Relaxed structures: I4/mmm CsAuCl3(112) on F-43m ZnS(110)

1 cell of CsAuCl3(112) on 4 of ZnS(110), with [11-1] along [1-10]; the film is strained by +3.7% and +1.6% in the plane and −2.0% along its normal. The learned potential PET-MAD placed the film on the substrate, for up to three pairs of terminations. DFT then relaxed up to 6 Å on each side of the interface, with the rest of the substrate held and the rest of the film rigid, and the same atoms of each slab alone.

The interface (12 Au, 36 Cl, 12 Cs, 40 S and 40 Zn atoms), relaxed in r2SCAN+rVV10:
140
Lattice="7.595 0 0 0 10.7409 0 0 0 53.76" pbc="T T F"
S 3.796 4.121 6.604
S 7.593 4.121 6.604
S 3.796 9.491 6.604
S 7.593 9.491 6.604
Zn 1.896 3.067 7.169
Zn 5.693 3.067 7.169
Zn 1.896 8.438 7.169
Zn 5.693 8.438 7.169
Zn 0.002 5.366 8.544
Zn 3.799 5.366 8.544
Zn 0.002 10.737 8.544
Zn 3.799 10.737 8.544
S 1.9 1.343 8.645
S 5.697 1.343 8.645
S 1.9 6.714 8.645
S 5.697 6.714 8.645
S 0.001 4.047 10.502
S 3.799 4.047 10.502
S 0.001 9.418 10.502
S 3.799 9.418 10.502
Zn 1.9 2.696 10.552
Zn 5.697 2.696 10.552
Zn 1.9 8.066 10.552
Zn 5.697 8.066 10.552
Zn 0 0 12.422
Zn 3.798 0 12.422
S 1.899 1.343 12.422
S 5.696 1.343 12.422
Zn 0 5.37 12.422
Zn 3.798 5.37 12.422
S 1.899 6.713 12.422
S 5.696 6.713 12.422
Zn 1.899 2.685 14.321
Zn 5.696 2.685 14.321
S 0 4.028 14.321
S 3.798 4.028 14.321
Zn 1.899 8.056 14.321
Zn 5.696 8.056 14.321
S 0 9.398 14.321
S 3.798 9.398 14.321
Zn 0 0 16.22
Zn 3.798 0 16.22
S 1.899 1.343 16.22
S 5.696 1.343 16.22
Zn 0 5.37 16.22
Zn 3.798 5.37 16.22
S 1.899 6.713 16.22
S 5.696 6.713 16.22
Zn 1.899 2.685 18.119
Zn 5.696 2.685 18.119
S 0 4.028 18.119
S 3.798 4.028 18.119
Zn 1.899 8.056 18.119
Zn 5.696 8.056 18.119
S 0 9.398 18.119
S 3.798 9.398 18.119
Zn 3.799 0.004 20.012
Zn 7.593 0.014 19.989
S 1.901 1.352 20.023
S 5.693 1.359 20.034
Zn 3.796 5.38 19.996
Zn 7.59 5.377 20.011
S 1.895 6.722 20.022
S 5.694 6.728 20.032
S 3.791 4.024 21.906
S 7.59 4.022 21.9
S 3.795 9.391 21.907
S 7.593 9.387 21.889
Zn 1.89 2.672 21.971
Zn 5.691 2.684 21.982
Zn 1.9 8.036 21.971
Zn 5.693 8.046 21.984
Zn 0.003 0.376 23.353
Zn 3.782 5.745 23.392
Zn 3.743 0.199 23.599
Zn 0.047 5.546 23.619
S 1.881 1.447 23.914
S 5.671 1.399 23.91
S 1.898 6.824 23.916
S 5.717 6.77 23.91
Cl 0.033 4.214 25.717
Cl 3.858 9.59 25.761
Au 1.939 4.294 27.022
Au 2.063 9.656 27.287
Cl 2.083 1.259 27.373
Cs 5.854 1.607 27.383
Cs 5.895 6.996 27.38
Cl 2.032 7.313 27.387
Cl 3.762 4.316 28.424
Cl 0.339 9.681 28.856
Cl 0.029 4.294 29.295
Cl 4.31 9.661 29.382
Cs 2.18 1.627 30.927
Au 5.956 4.298 30.939
Cs 2.186 6.968 30.931
Au 5.995 9.667 30.942
Cl 5.95 1.952 30.959
Cl 5.958 6.644 30.956
Cl 0.07 9.671 32.524
Cl 4.318 4.301 32.616
Cl 4.011 9.674 32.927
Cl 0.664 4.301 33.017
Cl 2.339 1.289 34.6
Cs 6.14 1.621 34.601
Au 2.34 4.3 34.601
Cs 6.138 6.982 34.601
Cl 2.343 7.314 34.602
Au 2.341 9.672 34.601
Cl 4.017 4.3 36.183
Cl 0.671 9.672 36.276
Cl 0.364 4.303 36.586
Cl 4.611 9.671 36.677
Cs 2.491 1.611 38.26
Cl 6.29 1.944 38.261
Au 6.288 4.302 38.26
Cl 6.286 6.66 38.26
Cs 2.492 6.991 38.261
Au 6.287 9.671 38.26
Cl 0.37 9.671 39.843
Cl 4.618 4.301 39.935
Cl 4.311 9.674 40.246
Cl 0.964 4.301 40.336
Cl 2.639 1.289 41.919
Cs 6.44 1.621 41.92
Au 2.64 4.3 41.92
Cs 6.438 6.982 41.92
Cl 2.643 7.314 41.921
Au 2.641 9.672 41.92
Cl 4.316 4.293 43.496
Cl 0.977 9.673 43.574
Cl 0.645 4.302 44.135
Cl 4.88 9.66 44.345
Cs 2.755 1.585 45.477
Cs 2.747 7.013 45.47
Cl 6.528 1.952 45.673
Au 6.48 4.303 45.687
Cl 6.538 6.653 45.676
Au 6.719 9.661 45.749
Cl 4.63 4.306 47.126
Cl 0.935 9.655 47.163

The strained slab of I4/mmm CsAuCl3(112) alone (12 Au, 36 Cl and 12 Cs atoms), relaxed in r2SCAN+rVV10:
60
Lattice="7.595 0 0 0 10.7409 0 0 0 34.56" pbc="T T F"
Cl 0.115 4.313 6.586
Cl 3.966 9.686 6.576
Cl 2.113 1.294 8.043
Au 1.929 4.312 7.982
Cl 2.117 7.332 8.043
Au 2.163 9.684 8.03
Cs 5.896 1.66 8.197
Cs 5.893 6.967 8.199
Cl 3.752 4.312 9.397
Cl 0.4 9.682 9.554
Cl 0.036 4.314 10.16
Cl 4.345 9.685 10.211
Cs 2.2 1.63 11.743
Cs 2.2 6.994 11.744
Cl 5.966 1.964 11.799
Au 5.965 4.313 11.802
Cl 5.963 6.662 11.8
Au 6.012 9.683 11.787
Cl 0.071 9.681 13.379
Cl 4.319 4.311 13.471
Cl 4.013 9.684 13.782
Cl 0.665 4.311 13.873
Cl 2.34 1.299 15.456
Cs 6.141 1.631 15.457
Au 2.341 4.31 15.456
Cs 6.14 6.992 15.456
Cl 2.344 7.324 15.457
Au 2.342 9.682 15.456
Cl 4.018 4.31 17.039
Cl 0.672 9.682 17.131
Cl 0.365 4.313 17.442
Cl 4.612 9.681 17.532
Cs 2.492 1.621 19.116
Cl 6.291 1.954 19.117
Au 6.29 4.312 19.116
Cl 6.287 6.67 19.115
Cs 2.494 7.001 19.116
Au 6.289 9.681 19.116
Cl 0.371 9.681 20.698
Cl 4.619 4.311 20.79
Cl 4.313 9.684 21.101
Cl 0.965 4.311 21.191
Cl 2.64 1.299 22.775
Cs 6.441 1.631 22.775
Au 2.641 4.31 22.775
Cs 6.44 6.992 22.775
Cl 2.644 7.324 22.776
Au 2.642 9.682 22.775
Cl 4.317 4.303 24.352
Cl 0.978 9.683 24.43
Cl 0.646 4.312 24.99
Cl 4.882 9.67 25.201
Cs 2.756 1.595 26.332
Cs 2.748 7.022 26.326
Cl 6.53 1.962 26.528
Au 6.482 4.314 26.543
Cl 6.539 6.663 26.532
Au 6.72 9.671 26.605
Cl 4.631 4.316 27.981
Cl 0.937 9.665 28.018
